Relaxed point defects in Co4Ge5 (P-4c2)

Each is one defect in a periodic cell, named by the atoms that it adds and removes. Nearby atoms may have rearranged, and its site needn't be the most stable one. Unless it was free, the lattice is the bulk crystal's, which may come from another functional.

As in place of one Co atom (AsCo63Ge80, net moment 1 μB), relaxed in r2SCAN:
144
Lattice="10.622 0 0 10.622 10.622 0 21.244 0 17.5131" pbc="T T T"
Co 10.663 0.105 0.233
Co 15.975 5.368 0.277
Co 15.911 10.546 0.299
Ge 12.099 1.93 0.614
Ge 17.278 7.235 0.713
Ge 14.551 8.709 0.671
Ge 6.405 1.833 0.898
Ge 9.46 3.451 0.893
Ge 14.841 3.474 0.925
Co 7.962 5.287 0.942
Ge 20.151 8.845 0.949
Co 7.953 0.011 1.016
Co 13.357 5.377 0.998
Ge 11.65 7.045 0.959
Co 13.268 10.615 0.963
Ge 15.061 6.325 2.297
Ge 4.184 0.778 2.437
Co 7.895 2.63 2.408
Co 13.292 2.73 2.438
Ge 17.028 4.494 2.415
Ge 9.549 6.033 2.402
Co 13.237 7.941 2.39
Co 18.608 7.961 2.413
Ge 16.984 9.713 2.42
Ge 22.264 9.911 2.408
Ge 9.252 0.767 2.775
As 11.01 3.311 3.003
Co 21.219 7.956 3.05
Co 15.923 2.628 3.128
Ge 12.822 5.081 3.212
Co 15.96 7.981 3.58
Ge 19.339 3.706 4.335
Ge 17.809 6.849 4.322
Ge 24.687 9.045 4.306
Ge 6.986 1.627 4.386
Ge 12.303 1.563 4.351
Co 10.636 5.288 4.408
Co 15.956 5.29 4.36
Ge 19.59 8.851 4.449
Co 21.247 10.512 4.45
Co 26.527 10.618 4.364
Ge 14.362 3.49 4.533
Ge 22.731 7.21 4.57
Co 13.273 5.318 5.606
Co 18.568 10.584 5.722
Co 18.571 5.282 5.781
Ge 15.125 6.826 5.824
Ge 16.731 9.081 5.84
Co 23.89 10.608 5.775
Ge 9.832 1.238 6.17
Ge 15.154 1.213 6.193
Ge 16.689 4.049 6.189
Ge 22.028 4.14 6.326
Ge 20.466 6.431 6.345
Co 13.232 2.633 6.379
Co 18.582 2.625 6.362
Co 18.624 7.911 6.427
Co 23.855 7.991 6.429
Ge 21.988 9.481 6.404
Ge 17.666 0.984 7.75
Co 26.536 7.949 7.747
Ge 12.402 1.056 7.838
Co 15.92 2.632 7.823
Co 21.233 2.626 7.821
Ge 19.407 4.19 7.837
Ge 14.162 4.266 7.761
Ge 17.62 6.301 7.785
Ge 23.086 6.39 7.83
Ge 19.422 9.536 7.809
Ge 24.85 9.61 7.779
Co 21.236 7.935 7.875
Co 21.249 5.289 8.701
Co 31.851 10.583 8.819
Co 15.928 0.014 9.005
Co 26.531 5.263 8.989
Ge 27.711 8.747 9.636
Ge 20.147 1.794 9.73
Ge 14.751 1.857 9.703
Ge 17.071 3.421 9.707
Co 18.579 5.288 9.744
Co 23.889 5.284 9.728
Ge 25.411 7.155 9.671
Co 23.894 10.598 9.733
Co 29.196 10.619 9.72
Ge 22.288 3.511 9.761
Ge 20.16 7.068 9.757
Ge 22.326 8.782 9.758
Ge 17.03 0.817 11.187
Co 18.593 2.625 11.193
Co 23.869 2.666 11.201
Ge 25.439 4.467 11.191
Ge 27.651 6.126 11.19
Co 29.204 7.947 11.177
Co 23.897 7.96 11.19
Ge 25.451 9.785 11.179
Ge 30.686 9.819 11.242
Ge 22.417 0.772 11.259
Ge 22.463 6.079 11.327
Ge 20 4.517 11.352
Co 21.239 2.646 11.87
Co 31.859 7.95 11.889
Co 26.544 7.956 12.032
Co 26.541 2.64 12.069
Ge 24.747 1.598 13.112
Ge 28.326 3.675 13.119
Co 26.541 5.297 13.089
Ge 24.772 6.924 13.121
Ge 28.325 9.024 13.093
Co 26.543 10.621 13.087
Co 31.858 10.614 13.124
Ge 19.537 1.663 13.158
Ge 22.921 3.63 13.184
Co 31.86 5.308 13.165
Ge 30.147 6.982 13.154
Ge 33.575 8.946 13.151
Co 18.586 0.014 14.517
Co 23.925 5.292 14.504
Co 29.164 5.325 14.469
Co 34.503 10.606 14.514
Ge 27.343 1.423 14.687
Ge 25.764 3.863 14.684
Ge 27.321 6.736 14.672
Ge 36.378 9.215 14.694
Ge 31.076 9.287 14.829
Ge 21.997 1.308 14.86
Ge 31.063 4.16 15.049
Ge 32.649 6.498 15.017
Co 23.874 2.634 15.207
Co 29.238 2.656 15.164
Co 29.182 8.004 15.16
Co 34.498 7.959 15.179
Ge 24.89 0.935 16.486
Co 26.541 2.648 16.493
Ge 28.248 4.296 16.5
Ge 35.522 6.285 16.483
Ge 30.029 6.378 16.52
Co 31.837 7.979 16.539
Co 37.192 7.983 16.475
Ge 33.54 9.618 16.52
Ge 38.874 9.693 16.507
Ge 30.121 1.019 16.569
Co 31.866 2.655 16.561
Ge 33.694 4.318 16.586
Co 31.804 5.292 17.422

As in place of one Ge atom (AsCo64Ge79), relaxed in r2SCAN:
144
Lattice="10.622 0 0 10.622 10.622 0 21.244 0 17.5131" pbc="T T T"
Co 2.63 0.02 0.978
Co 7.97 0.005 0.977
Ge 6.321 1.741 0.968
As 11.607 1.714 0.985
Ge 9.591 3.602 0.967
Ge 14.915 3.578 0.965
Co 7.962 5.321 0.971
Co 13.275 5.319 0.965
Ge 11.627 7.055 0.973
Ge 16.944 7.055 0.971
Ge 14.912 8.891 0.971
Ge 20.25 8.911 0.986
Co 13.254 2.646 2.314
Co 7.968 2.656 2.337
Co 13.278 7.956 2.343
Co 18.592 7.971 2.342
Ge 14.599 0.779 2.688
Ge 11.956 4.544 2.682
Ge 17.268 4.533 2.684
Ge 14.605 6.085 2.676
Ge 19.894 6.095 2.705
Ge 17.264 9.842 2.685
Ge 9.219 0.762 2.77
Ge 22.66 9.836 2.799
Co 10.627 2.635 2.956
Co 15.924 2.659 2.991
Co 15.933 7.966 2.993
Co 21.249 7.972 2.991
Ge 12.237 1.762 4.391
Ge 17.553 1.755 4.383
Ge 8.991 3.556 4.368
Ge 14.293 3.561 4.373
Co 10.622 5.299 4.384
Co 15.931 5.306 4.381
Ge 22.875 7.05 4.382
Ge 17.566 7.055 4.377
Ge 14.311 8.859 4.389
Ge 19.618 8.859 4.385
Co 21.243 10.62 4.405
Co 26.552 10.621 4.383
Co 7.973 0.002 5.52
Co 13.277 5.304 5.543
Co 18.593 5.307 5.537
Co 23.892 10.618 5.513
Ge 9.814 1.12 6.314
Ge 15.118 1.118 6.3
Co 13.275 2.653 6.315
Co 18.592 2.655 6.313
Ge 16.741 4.181 6.294
Ge 22.049 4.188 6.31
Ge 15.129 6.434 6.297
Ge 20.439 6.436 6.299
Co 18.589 7.965 6.319
Co 23.899 7.96 6.321
Ge 22.054 9.495 6.313
Ge 27.369 9.5 6.298
Ge 12.482 1.147 7.828
Ge 17.794 1.143 7.818
Co 15.933 2.652 7.781
Co 21.245 2.654 7.789
Ge 14.078 4.168 7.817
Ge 19.386 4.168 7.818
Ge 17.792 6.449 7.819
Ge 23.103 6.449 7.826
Co 21.246 7.962 7.788
Co 26.559 7.966 7.781
Ge 19.387 9.471 7.828
Ge 24.698 9.47 7.825
Co 15.935 5.309 8.533
Co 21.244 5.308 8.531
Co 21.245 10.62 8.534
Co 26.556 10.621 8.522
Co 18.591 0 9.722
Ge 14.928 1.734 9.729
Ge 20.236 1.738 9.732
Ge 16.947 3.572 9.726
Ge 22.257 3.577 9.733
Co 18.591 5.309 9.723
Co 23.903 5.309 9.726
Ge 20.237 7.043 9.733
Ge 25.548 7.048 9.728
Ge 22.256 8.883 9.732
Ge 27.567 8.887 9.729
Co 23.903 10.62 9.723
Co 18.592 2.658 11.103
Co 23.905 2.656 11.101
Co 23.904 7.968 11.102
Co 29.214 7.968 11.104
Ge 17.277 0.78 11.443
Ge 22.582 0.781 11.437
Ge 19.914 4.534 11.441
Ge 25.229 4.532 11.438
Ge 27.89 6.092 11.434
Ge 25.224 9.844 11.441
Ge 30.539 9.843 11.435
Ge 22.592 6.089 11.453
Co 21.247 2.656 11.754
Co 26.561 2.655 11.751
Co 26.561 7.969 11.752
Co 31.869 7.965 11.754
Co 21.248 0.005 13.139
Co 26.562 0.003 13.139
Ge 19.607 1.746 13.134
Ge 24.922 1.745 13.13
Ge 22.886 3.568 13.133
Ge 28.2 3.574 13.133
Co 26.56 5.315 13.139
Co 31.869 5.31 13.146
Ge 24.923 7.058 13.133
Ge 30.229 7.052 13.136
Ge 28.2 8.882 13.135
Ge 33.508 8.882 13.132
Co 18.59 0.006 14.317
Co 23.905 0.003 14.311
Co 23.902 5.315 14.307
Co 29.217 5.31 14.318
Ge 22.053 1.148 15.034
Ge 27.36 1.143 15.046
Ge 25.757 4.184 15.046
Ge 32.672 6.453 15.048
Ge 31.067 9.493 15.043
Ge 36.383 9.49 15.044
Co 23.906 2.658 15.073
Co 29.219 2.66 15.079
Ge 31.072 4.186 15.071
Ge 27.363 6.448 15.05
Co 29.215 7.972 15.08
Co 34.527 7.973 15.074
Co 26.554 2.659 16.54
Co 31.869 7.978 16.54
Co 37.178 7.973 16.542
Ge 24.708 1.126 16.551
Ge 30.004 1.137 16.575
Co 31.892 2.651 16.568
Ge 28.41 4.185 16.569
Ge 33.738 4.189 16.561
Ge 30.014 6.462 16.585
Ge 35.324 6.458 16.573
Ge 33.724 9.488 16.57
Ge 39.036 9.485 16.583
Co 21.254 0.018 17.294
Co 26.555 0.002 17.298
Co 26.554 5.317 17.295
Co 31.875 5.312 17.288
